Computed properties of MnFe3P4 (Pmm2)

This crystal was modelled from MnFe3B4 (Pmm2; itself a constructed crystal) by replacing B by P.

We optimised the atoms and lattice with plane-wave PBEsol in VASP, keeping the symmetry. We then ran the hybrid HSE06 (our DFT code) on the result. For comparison we relaxed it with the machine-learned potential PET-OMat-S and r2SCAN (our DFT code).

Computing times, on virtual CPUs of a shared AMD EPYC server
Method | k-points | One run
PBEsol (VASP) | 10×11×4 | not given
r2SCAN (our DFT code) | 10×11×4 | 69 s on 1 CPU
mBEEF (VASP) | 10×11×4 | not given
HSE06 (our DFT code) | 8×9×3 | 1.8 min on 2 CPUs
HISS (our DFT code) | 8×9×3 | 1.9 min on 2 CPUs
PET-OMat-S | n/a | under 1 s on 1 CPU
PBEsol+DMFT (w2dynamics) | 12×10×4 | not given
One run is the wall time to compute the 8-atom cell from scratch, at fixed geometry with those k-points, plus any analysis of its bands, orbitals and charges, which differs between methods. DMFT's k-points and times are for primitive cells, which can have fewer atoms, and one run covers its bands and all the iterations of its loop.

The cell's proportions changed by 37% as it relaxed. A machine-learned potential finds that this structure, once disturbed, distorts and gains at least 168 meV per atom. The properties listed below are for a state with no moment on Fe or Mn. The formation energy's elemental references include antiferromagnetic fcc Mn and orthorhombic P. HSE06 tends to make a metal's bands too wide and its moments too large, so a GGA is often nearer to measurement. The density of states is a broadened average over interpolated bands, and can be 20% or more from the value at the Fermi level itself.

data_MnFe3P4
_symmetry_space_group_name_H-M 'Pmm2'
_symmetry_Int_Tables_number 25
_cell_length_a 2.738
_cell_length_b 3.84
_cell_length_c 8.338
_cell_angle_alpha 90
_cell_angle_beta 90
_cell_angle_gamma 90
loop_
_atom_site_label
_atom_site_fract_x
_atom_site_fract_y
_atom_site_fract_z
P1 0 0 0.228
P2 0.5 0 0.728
P3 0 0.5 0.4799
P4 0.5 0.5 0.9779
Mn1 0 0 0.9466
Fe1 0.5 0 0.4493
Fe2 0 0.5 0.7542
Fe3 0.5 0.5 0.2604

Method | Formation energy (eV/atom) | Volume per atom (Å³) | Density of states at E_F (states/eV per atom) | Highest phonon at Γ (cm⁻¹)
PBEsol | −0.339 | 10.96 | 0.82 | n/a
HSE06 | n/a | n/a | 0.37 | n/a
PET-OMat-S | −0.219 | 11.51 | n/a | 380
r2SCAN | 0.084 | 11.11 | 0.69 | 407

It has no band gap in PBEsol, and the states at the Fermi level are mainly Fe d and Mn d. It has none in HSE06 or HISS either. Dynamical mean-field theory (PBEsol+DMFT in w2dynamics; U = 6.6 eV and J = 0.82 eV on Fe d; U = 6 eV and J = 0.76 eV on Mn d; a static U of 2 eV on P p) describes the paramagnet at 600 K. Such results depend on U and J, and some true Mott insulators stay metals. The paramagnet is a Fermi liquid. It has a mass enhancement of 1.4 and no large unscreened d moment.

At 0 K, PBEsol in our DFT code finds it unstable, with imaginary vibration at the zone centre (down to 169i cm⁻¹).